Relaxed point defects in AcCN2Cl (P21/m)

Each is one defect in a periodic cell, named by the atoms that it adds and removes. Nearby atoms may have rearranged, and its site needn't be the most stable one. Unless it was free, the lattice is the bulk crystal's, which may come from another functional.

One Cl vacancy (Ac10C10Cl9N20, charge +1), loosely relaxed in r2SCAN+rVV10:
49
Lattice="-3.9732 -4.193 -7.5607 5.3971 -8.386 -0.0105 -6.821 0 7.5816" pbc="T T T"
C -0.655 -9.421 -6.521
Ac 1.918 -11.52 -5.831
Ac -3.272 -7.316 -5.76
Cl -0.667 -11.569 -4.14
Cl -0.581 -7.359 -4.12
Cl 2.061 -9.473 -3.452
Cl -3.364 -9.422 -3.435
Cl -3.308 -5.214 -3.437
Ac -0.655 -9.45 -1.811
Ac -6.025 -5.262 -1.793
Ac -0.626 -5.311 -1.71
N -2.077 -3.144 -1.328
N -2.137 -11.57 -1.234
N -7.528 -7.301 -1.165
N 3.267 -7.295 -1.202
C -3.287 -3.154 -1.172
C -3.344 -11.542 -1.086
N -2.109 -7.375 -1.132
C 2.057 -7.329 -1.071
C -3.322 -7.369 -1.033
N -4.511 -3.162 -0.975
N -4.577 -11.511 -0.916
N -4.557 -7.36 -0.892
N 0.827 -7.366 -0.905
N 0.818 -3.111 -0.936
N -0.812 -9.512 0.906
N -6.242 -9.398 0.9
N -6.194 -5.199 0.921
N -0.799 -5.224 0.932
N -0.817 -1.073 0.889
C -2.051 -1.054 1.038
C -2.035 -9.538 1.128
C -2.033 -5.245 1.072
C -7.417 -5.144 1.144
N -3.261 -1.032 1.145
N -3.245 -5.267 1.165
N 2.11 -5.254 1.166
N -3.237 -9.553 1.33
N -8.618 -5.099 1.345
Ac -4.637 -3.155 1.705
Ac -4.754 -7.342 1.794
Ac 0.612 -7.344 1.797
Cl -2.068 -7.302 3.436
Cl -2.009 -3.114 3.413
Cl -4.924 -5.109 4.09
Cl -4.953 -1.182 4.065
Ac -2.075 -5.208 5.754
Ac -7.469 -0.978 5.83
C -4.767 -3.109 6.504

One Cl vacancy (Ac10C10Cl9N20, charge -1), loosely relaxed in r2SCAN+rVV10:
49
Lattice="-3.9732 -4.193 -7.5607 5.3971 -8.386 -0.0105 -6.821 0 7.5816" pbc="T T T"
C -0.616 -9.447 -6.49
Ac -3.367 -7.341 -5.79
Ac 2.226 -11.557 -5.719
Cl -0.566 -11.53 -4.122
Cl -0.614 -7.364 -4.138
Cl -3.352 -9.444 -3.43
Cl 2.06 -9.425 -3.433
Cl -3.357 -5.26 -3.426
Ac -0.649 -5.191 -1.864
Ac -0.628 -9.43 -1.784
Ac -6.03 -5.248 -1.76
N -2.105 -11.528 -1.164
N -7.511 -7.353 -1.166
N -2.12 -7.333 -1.205
N 3.282 -7.341 -1.223
N -2.142 -3.143 -1.173
C -3.32 -11.529 -1.063
C -3.329 -7.338 -1.075
C 2.072 -7.338 -1.095
C -3.351 -3.143 -1.036
N -4.55 -11.533 -0.913
N -4.562 -7.335 -0.913
N 0.84 -7.334 -0.933
N 0.838 -3.162 -0.927
N -4.586 -3.143 -0.894
N -6.204 -9.453 0.945
N -0.822 -9.394 0.915
N -6.223 -5.273 0.934
N -0.842 -5.235 0.899
N -0.83 -1.048 0.922
C -2.054 -9.44 1.1
C -7.455 -5.233 1.124
C -2.076 -5.232 1.064
C -2.062 -1.057 1.082
N -3.272 -9.388 1.158
N -8.673 -5.307 1.173
N -3.285 -5.231 1.198
N 2.143 -5.246 1.181
N -3.275 -1.069 1.211
Ac -4.751 -7.32 1.801
Ac 0.66 -7.335 1.765
Ac -4.878 -3.149 1.86
Cl -2.014 -7.32 3.434
Cl -2.059 -3.159 3.466
Cl -4.801 -5.25 4.15
Cl -4.792 -1.036 4.154
Ac -2.049 -5.251 5.799
Ac -7.456 -1.093 5.755
C -4.75 -3.161 6.512

One Cl vacancy (Ac10C10Cl9N20, charge -3), loosely relaxed in r2SCAN+rVV10:
49
Lattice="-3.9732 -4.193 -7.5607 5.3971 -8.386 -0.0105 -6.821 0 7.5816" pbc="T T T"
C -0.616 -9.435 -6.49
Ac -3.368 -7.351 -5.765
Cl -0.593 -11.51 -4.133
Cl -0.608 -7.35 -4.136
Cl -3.365 -5.209 -3.483
Cl -3.36 -9.438 -3.417
Cl 2.042 -9.404 -3.377
Ac -6.01 -5.239 -1.854
Ac -0.636 -5.166 -1.893
Ac -0.696 -9.402 -1.649
N -2.11 -11.598 -1.275
N -2.13 -7.226 -1.297
N -7.511 -7.343 -1.193
N 3.283 -7.327 -1.205
N -2.168 -3.16 -1.172
C -3.318 -11.564 -1.123
C -3.332 -7.272 -1.136
C 2.072 -7.314 -1.089
N -4.563 -7.306 -0.966
C -3.378 -3.165 -1.043
N -4.539 -11.527 -0.93
N 0.84 -7.303 -0.945
N -4.614 -3.168 -0.931
N 0.848 -3.158 -0.901
N -6.228 -5.321 0.843
N -6.206 -9.424 0.936
N -0.827 -9.341 0.862
N -0.856 -5.199 0.901
N -0.862 -1.15 0.902
C -7.452 -5.315 1.033
C -2.095 -5.184 1.063
C -2.089 -1.118 1.088
C -2.046 -9.87 1.221
N -3.194 -9.212 1.17
N -8.664 -5.335 1.159
N -3.301 -5.168 1.202
N 2.141 -5.244 1.179
N -3.3 -1.093 1.234
Ac 0.579 -7.397 1.722
Ac -4.644 -7.367 1.77
Ac -5.21 -3.048 1.804
Ac -4.213 -11.349 1.889
Cl -1.996 -7.307 3.493
Cl -2.039 -3.172 3.478
Cl -4.76 -5.235 4.154
Cl -4.819 -1.067 4.15
Ac -2.031 -5.243 5.836
Ac -7.484 -1.09 5.791
C -4.744 -3.155 6.515

One Cl vacancy (Ac10C10Cl9N20, charge -2, atomic moments summing to 0.3 μB), loosely relaxed in r2SCAN+rVV10:
49
Lattice="-3.9732 -4.193 -7.5607 5.3971 -8.386 -0.0105 -6.821 0 7.5816" pbc="T T T"
C -0.597 -9.473 -6.511
Ac -3.271 -7.274 -5.795
Cl -0.576 -11.562 -4.116
Cl -0.601 -7.371 -4.096
Cl 2.085 -9.45 -3.441
Cl -3.343 -9.428 -3.445
Cl -3.348 -5.238 -3.37
Ac -0.59 -9.442 -1.821
Ac -0.674 -5.219 -1.79
Ac -6.107 -5.269 -1.643
N -2.108 -11.467 -1.254
N -7.543 -7.446 -1.214
N -2.119 -7.364 -1.204
N 3.275 -7.331 -1.238
N -2.145 -3.143 -1.153
C -3.317 -11.504 -1.121
C -3.328 -7.368 -1.075
C 2.067 -7.328 -1.097
C -3.356 -3.141 -1.027
N -4.541 -11.543 -0.942
N -4.56 -7.368 -0.921
N 0.838 -7.327 -0.925
N 0.815 -3.177 -0.942
N -4.59 -3.14 -0.902
N -6.191 -9.474 0.899
N -0.814 -9.362 0.875
N -6.24 -5.295 0.912
N -0.834 -5.259 0.91
N -0.828 -1.035 0.922
C -2.046 -9.377 1.057
C -2.068 -5.239 1.082
C -2.063 -1.059 1.086
N -3.254 -9.359 1.189
N -8.606 -5.393 1.217
N 2.162 -5.273 1.189
N -3.278 -5.231 1.211
N -3.276 -1.083 1.206
C -7.445 -4.775 1.308
Ac -4.856 -7.283 1.759
Ac 0.695 -7.342 1.789
Ac -9.776 -3.267 1.825
Ac -5.072 -3.23 1.776
Cl -2.015 -7.329 3.441
Cl -2.042 -3.148 3.496
Cl -4.861 -5.252 4.138
Cl -4.845 -1.092 4.152
Ac -2.042 -5.271 5.761
Ac -7.473 -1.074 5.817
C -4.774 -3.212 6.489

One Cl vacancy (Ac10C10Cl9N20, atomic moments summing to 0.2 μB), loosely relaxed in r2SCAN+rVV10:
49
Lattice="-3.9732 -4.193 -7.5607 5.3971 -8.386 -0.0105 -6.821 0 7.5816" pbc="T T T"
C -0.632 -9.434 -6.523
Ac 2.068 -11.535 -5.795
Ac -3.336 -7.335 -5.797
Cl -0.607 -11.538 -4.151
Cl -0.594 -7.349 -4.153
Cl -3.356 -9.43 -3.451
Cl 2.058 -9.445 -3.462
Cl -3.337 -5.229 -3.449
Ac -0.634 -9.423 -1.815
Ac -6.027 -5.245 -1.799
Ac -0.63 -5.236 -1.828
N -2.117 -11.535 -1.21
N -7.51 -7.326 -1.182
N -2.113 -7.337 -1.194
N 3.277 -7.326 -1.239
N -2.117 -3.14 -1.233
C -3.328 -11.531 -1.087
C -3.323 -7.34 -1.073
C 2.067 -7.33 -1.109
C -3.327 -3.142 -1.096
N -4.56 -11.525 -0.929
N -4.557 -7.341 -0.917
N 0.835 -7.333 -0.945
N -4.559 -3.144 -0.935
N 0.838 -3.131 -0.945
N -6.219 -9.434 0.907
N -0.82 -9.438 0.896
N -6.215 -5.233 0.915
N -0.825 -5.225 0.886
N -0.826 -1.043 0.885
C -2.058 -5.228 1.046
C -2.059 -1.047 1.041
C -2.049 -9.459 1.079
C -7.444 -5.214 1.095
N -3.26 -9.454 1.208
N -8.656 -5.222 1.219
N -3.269 -5.233 1.172
N 2.13 -5.24 1.155
N -3.27 -1.052 1.164
Ac -4.745 -7.33 1.774
Ac 0.646 -7.325 1.753
Ac -4.766 -3.132 1.793
Cl -2.035 -7.315 3.408
Cl -2.029 -3.133 3.422
Cl -4.823 -5.201 4.112
Cl -4.824 -1.075 4.106
Ac -2.058 -5.242 5.769
Ac -7.457 -1.038 5.762
C -4.748 -3.132 6.492
